Relaxed crystal structures

ZrPtSn (F-43m), relaxed in PBEsol:
{"group": "F-43m", "cell": {"a": 6.335}, "sites": [["Zr", "4a", 0, 0, 0], ["Sn", "4b", 0.5, 0.5, 0.5], ["Pt", "4c", 0.25, 0.25, 0.25]]}

Zr3Ru5SiSb2 (P3m1), relaxed in r2SCAN:
{"group": "P3m1", "cell": {"a": 4.453, "c": 10.913}, "sites": [["Zr", "1a", 0, 0, 0], ["Ru", "1b", "1/3", "2/3", 0.0968], ["Sb", "1c", "2/3", "1/3", 0.1699], ["Ru", "1a", 0, 0, 0.268], ["Zr", "1b", "1/3", "2/3", 0.3498], ["Ru", "1c", "2/3", "1/3", 0.4323], ["Si", "1a", 0, 0, 0.5102], ["Ru", "1b", "1/3", "2/3", 0.5849], ["Zr", "1c", "2/3", "1/3", 0.6778], ["Ru", "1a", 0, 0, 0.7475], ["Sb", "1b", "1/3", "2/3", 0.8455]]}

Zr2Os3Sb2 (R3m), relaxed in r2SCAN:
{"group": "R3m", "cell": {"a": 4.526, "c": 22.102}, "sites": [["Zr", "3a", 0, 0, 0], ["Zr", "3a", 0, 0, 0.5083], ["Sb", "3a", 0, 0, 0.2511], ["Sb", "3a", 0, 0, 0.7601], ["Os", "3a", 0, 0, 0.1267], ["Os", "3a", 0, 0, 0.381], ["Os", "3a", 0, 0, 0.6325]]}

Zr2Ru3SbAs (R3m), relaxed in revTPSS:
{"group": "R3m", "cell": {"a": 4.447, "c": 21.265}, "sites": [["Zr", "3a", 0, 0, 0], ["Zr", "3a", 0, 0, 0.5154], ["As", "3a", 0, 0, 0.2554], ["Sb", "3a", 0, 0, 0.7652], ["Ru", "3a", 0, 0, 0.1322], ["Ru", "3a", 0, 0, 0.3838], ["Ru", "3a", 0, 0, 0.6371]]}

ZrRuTe (F-43m), relaxed in revTPSS:
{"group": "F-43m", "cell": {"a": 6.254}, "sites": [["Zr", "4a", 0, 0, 0], ["Te", "4b", 0.5, 0.5, 0.5], ["Ru", "4c", 0.25, 0.25, 0.25]]}

Zr2Ru3SiTe (R3m), relaxed in revTPSS:
{"group": "R3m", "cell": {"a": 4.353, "c": 21.883}, "sites": [["Zr", "3a", 0, 0, 0], ["Zr", "3a", 0, 0, 0.5004], ["Te", "3a", 0, 0, 0.2454], ["Si", "3a", 0, 0, 0.7536], ["Ru", "3a", 0, 0, 0.1204], ["Ru", "3a", 0, 0, 0.38], ["Ru", "3a", 0, 0, 0.6301]]}

Zr2Ru3SiTe (R3m), relaxed in r2SCAN:
{"group": "R3m", "cell": {"a": 4.459, "c": 21.15}, "sites": [["Zr", "3a", 0, 0, 0], ["Zr", "3a", 0, 0, 0.5194], ["Si", "3a", 0, 0, 0.2598], ["Te", "3a", 0, 0, 0.7666], ["Ru", "3a", 0, 0, 0.1351], ["Ru", "3a", 0, 0, 0.3842], ["Ru", "3a", 0, 0, 0.6388]]}

ZrRuRhGa (F-43m), relaxed in revTPSS:
{"group": "F-43m", "cell": {"a": 6.239}, "sites": [["Zr", "4a", 0, 0, 0], ["Ga", "4b", 0.5, 0.5, 0.5], ["Ru", "4c", 0.25, 0.25, 0.25], ["Rh", "4d", 0.75, 0.75, 0.75]]}

ZrRuRhAl (F-43m), relaxed in r2SCAN:
{"group": "F-43m", "cell": {"a": 6.267}, "sites": [["Zr", "4a", 0, 0, 0], ["Al", "4b", 0.5, 0.5, 0.5], ["Ru", "4c", 0.25, 0.25, 0.25], ["Rh", "4d", 0.75, 0.75, 0.75]]}

ZrRuRhAl (P4/nmm), relaxed in r2SCAN:
{"group": "P4/nmm", "origin": 2, "cell": {"a": 4.439, "c": 6.255}, "sites": [["Ru", "2a", 0.75, 0.25, 0], ["Rh", "2b", 0.75, 0.25, 0.5], ["Zr", "2c", 0.25, 0.25, 0.2478], ["Al", "2c", 0.25, 0.25, 0.7604]]}

ZrRuRhAl (P63mc), relaxed in r2SCAN:
{"group": "P6_3mc", "cell": {"a": 4.187, "c": 8.648}, "sites": [["Al", "2a", 0, 0, 0], ["Zr", "2b", "1/3", "2/3", 0.2467], ["Ru", "2b", "1/3", "2/3", 0.5932], ["Rh", "2b", "1/3", "2/3", 0.9077]]}
